Relaxed point defects in Sn2Lu2O7 (Fd-3m)

Each is one defect in a periodic cell, named by the atoms that it adds and removes. Nearby atoms may have rearranged, and its site needn't be the most stable one. Unless it was free, the lattice is the bulk crystal's, which may come from another functional.

Ga in place of one Sn atom (GaLu16O56Sn15, charge +1), loosely relaxed in r2SCAN:
88
Lattice="0 10.3 0 -10.3 0 0 0 0 10.3" pbc="T T T"
Lu -5.156 0.002 0.021
Lu -2.713 2.714 0.001
Sn -5.182 5.181 0.001
Lu -7.731 7.731 0
Sn -2.525 7.747 0.01
Ga -10.109 10.109 0.002
O -1.035 1.29 0.772
O -6.466 3.862 0.911
O -1.183 9.019 0.903
O -6.789 1.293 1.296
O -3.88 1.304 1.309
O -9.048 3.494 1.253
O -3.897 4.263 1.298
O -9.015 6.428 1.277
O -6.103 6.448 1.296
O -1.629 6.401 1.277
O -3.812 8.636 1.317
O -8.968 9.333 1.288
O -6.384 9.038 1.641
O -1.339 3.79 1.656
Lu 0 7.755 2.522
Sn -10.28 2.629 2.586
Lu -5.178 2.587 2.571
Sn -2.578 5.146 2.588
Lu -7.716 5.174 2.571
Sn -5.146 7.716 2.576
Lu -2.664 10.232 2.595
Sn -7.711 10.293 2.561
O -9.061 1.262 3.425
O -3.854 6.442 3.522
O -1.33 1.604 3.717
O -6.454 0.947 3.873
O -3.507 3.843 3.862
O -9.351 3.867 3.871
O -6.442 3.874 3.861
O -1.285 6.076 3.855
O -6.433 6.797 3.862
O -8.64 9.039 3.882
O -4.232 9.025 3.853
O -1.296 9.001 3.879
O -9.001 6.442 4.21
O -3.84 1.253 4.276
Lu -5.149 5.147 5.149
Sn -10.29 5.174 5.141
Lu -2.576 7.685 5.137
Lu -7.687 2.574 5.166
Sn -2.558 2.558 5.151
Sn -7.721 7.721 5.15
Lu -10.239 10.241 5.15
Sn -5.175 10.29 5.16
O -1.255 3.841 6.027
O -6.444 9.002 6.091
O -9.002 1.295 6.422
O -6.075 1.286 6.446
O -3.843 3.507 6.44
O -9.025 4.231 6.449
O -6.798 6.433 6.439
O -3.877 6.439 6.439
O -0.947 6.454 6.427
O -9.039 8.639 6.418
O -3.868 9.351 6.431
O -1.605 1.331 6.587
O -6.442 3.855 6.779
O -1.264 9.06 6.873
Sn -5.147 2.579 7.714
Lu -10.231 2.66 7.71
Sn -7.716 5.146 7.726
Lu -2.585 5.177 7.727
Sn -10.294 7.712 7.74
Lu -5.174 7.715 7.73
Sn -2.631 10.278 7.714
Lu -7.757 -0.001 7.779
O -3.792 1.337 8.645
O -9.038 6.385 8.66
O -6.402 1.629 9.024
O -8.637 3.813 8.985
O -4.261 3.895 9.006
O -1.302 3.882 8.992
O -6.447 6.103 9.004
O -1.294 6.788 9.004
O -9.335 8.97 9.012
O -6.427 9.016 9.024
O -3.494 9.048 9.049
O -9.021 1.184 9.397
O -3.862 6.466 9.391
O -1.295 1.047 9.537
Sn -7.747 2.525 10.291
Lu -0.001 5.158 10.28

Ga in place of one Sn atom (GaLu16O56Sn15, charge +3), loosely relaxed in r2SCAN:
88
Lattice="0 10.3 0 -10.3 0 0 0 0 10.3" pbc="T T T"
Lu -5.149 0.002 0.017
Lu -2.743 2.742 -0.001
Sn -5.187 5.187 0.001
Lu -7.72 7.722 0
Sn -2.523 7.747 0.012
Ga -10.067 10.074 0.002
O -1.063 1.259 0.731
O -6.479 3.868 0.907
O -1.163 9.037 0.89
O -9.069 3.468 1.236
O -6.792 1.288 1.291
O -3.874 1.308 1.314
O -3.902 4.271 1.294
O -9.013 6.417 1.281
O -1.622 6.41 1.284
O -6.108 6.454 1.294
O -3.798 8.639 1.33
O -8.952 9.303 1.297
O -1.346 3.779 1.649
O -6.375 9.042 1.64
Sn -10.277 2.637 2.607
Lu -5.172 2.588 2.582
Sn -2.581 5.145 2.587
Lu -7.707 5.19 2.588
Lu -10.279 7.734 2.563
Sn -5.144 7.714 2.579
Lu -2.687 10.242 2.641
Sn -7.709 10.296 2.569
O -9.059 1.264 3.428
O -3.852 6.444 3.524
O -1.334 1.611 3.721
O -6.449 0.954 3.872
O -3.511 3.84 3.857
O -9.34 3.881 3.867
O -6.44 3.873 3.86
O -1.286 6.076 3.855
O -6.436 6.798 3.858
O -8.634 9.042 3.885
O -4.238 9.024 3.861
O -1.297 9.001 3.878
O -9.01 6.454 4.206
O -3.839 1.245 4.282
Lu -5.155 5.149 5.148
Sn -10.288 5.18 5.138
Lu -2.576 7.685 5.141
Lu -7.686 2.575 5.161
Sn -2.562 2.561 5.152
Sn -7.721 7.72 5.15
Lu -10.235 10.237 5.15
Sn -5.181 10.288 5.166
O -1.249 3.842 6.021
O -6.455 9.01 6.095
O -9.001 1.297 6.424
O -6.078 1.287 6.446
O -3.842 3.512 6.444
O -9.025 4.237 6.443
O -6.798 6.436 6.443
O -3.877 6.435 6.438
O -0.955 6.45 6.429
O -9.043 8.634 6.415
O -3.883 9.338 6.437
O -1.611 1.335 6.585
O -6.446 3.853 6.779
O -1.266 9.059 6.871
Sn -5.147 2.58 7.714
Lu -10.242 2.682 7.668
Sn -7.715 5.145 7.723
Lu -2.586 5.171 7.717
Sn -10.296 7.712 7.732
Lu -5.192 7.707 7.712
Lu -7.734 10.281 7.74
Sn -2.639 10.278 7.694
O -3.786 1.342 8.651
O -9.041 6.379 8.662
O -6.412 1.623 9.017
O -8.641 3.803 8.975
O -4.271 3.9 9.01
O -1.307 3.878 8.988
O -6.453 6.107 9.007
O -1.288 6.791 9.009
O -9.306 8.959 9.002
O -6.416 9.014 9.021
O -3.465 9.069 9.067
O -9.041 1.17 9.403
O -3.868 6.479 9.394
O -1.279 1.083 9.566
Sn -7.749 2.523 10.29
Lu 0 5.15 10.283

Ga in place of one Sn atom (GaLu16O56Sn15, charge +2, atomic moments summing to 0.9 μB), loosely relaxed in r2SCAN:
88
Lattice="0 10.3 0 -10.3 0 0 0 0 10.3" pbc="T T T"
Lu -2.793 2.794 0.01
Sn -5.204 5.203 0.002
Sn -2.521 7.753 0.008
Lu -5.149 10.294 0.039
O -1.095 1.264 0.855
O -6.491 3.876 0.903
O -1.144 9.036 0.864
O -9.089 3.467 1.229
O -6.792 1.302 1.293
O -3.872 1.321 1.319
O -3.918 4.289 1.298
O -9.017 6.418 1.264
O -1.631 6.409 1.278
O -6.116 6.464 1.298
O -3.787 8.646 1.335
O -8.928 9.296 1.301
O -1.352 3.779 1.657
O -6.361 9.057 1.651
Lu 0 7.741 2.528
Sn -7.7 0.003 2.569
Lu -5.2 2.597 2.569
Sn -10.275 2.659 2.634
Lu -7.709 5.2 2.58
Sn -2.586 5.152 2.588
Sn -5.142 7.717 2.575
Lu -2.718 10.243 2.674
O -9.057 1.272 3.426
O -3.859 6.443 3.526
O -1.328 1.616 3.739
O -1.291 6.078 3.847
O -6.447 0.971 3.874
O -3.511 3.841 3.858
O -9.322 3.899 3.868
O -6.445 3.878 3.857
O -6.436 6.803 3.86
O -4.253 9.026 3.862
O -1.302 9.005 3.875
O -8.633 9.057 3.885
O -9.015 6.472 4.189
O -3.835 1.239 4.3
Lu -5.155 5.145 5.142
Sn -10.288 5.199 5.127
Sn -7.725 7.726 5.146
Lu -2.578 7.672 5.129
Lu -10.234 10.241 5.148
Lu -7.675 2.576 5.161
Sn -2.566 2.57 5.155
Sn -5.194 10.289 5.165
O -1.239 3.847 6.008
O -6.476 9.022 6.102
O -8.995 1.303 6.423
O -9.019 4.258 6.428
O -6.795 6.438 6.433
O -3.879 6.431 6.437
O -0.968 6.45 6.419
O -9.055 8.63 6.409
O -3.901 9.313 6.423
O -6.067 1.289 6.451
O -3.837 3.513 6.453
O -1.607 1.34 6.594
O -6.439 3.856 6.777
O -1.267 9.06 6.872
Lu -10.224 2.733 7.613
Sn -5.148 2.58 7.718
Sn -7.712 5.147 7.719
Lu -2.589 5.192 7.728
Lu -5.197 7.701 7.72
Sn 0 7.695 7.727
Sn -2.667 10.267 7.652
Lu -7.738 10.288 7.757
O -9.052 6.363 8.648
O -3.749 1.358 8.653
O -6.422 1.62 9.017
O -8.641 3.79 8.957
O -1.318 3.844 8.986
O -4.287 3.907 9.015
O -6.458 6.113 8.998
O -1.3 6.779 8.999
O -9.295 8.935 8.986
O -6.411 9.018 9.026
O -3.46 9.085 9.065
O -9.094 1.165 9.43
O -3.876 6.485 9.391
O -1.276 1.081 9.79
Sn -7.765 2.522 10.287
Lu -0.002 5.145 10.271
Lu -7.705 7.713 10.293
Ga -10.013 9.999 10.298
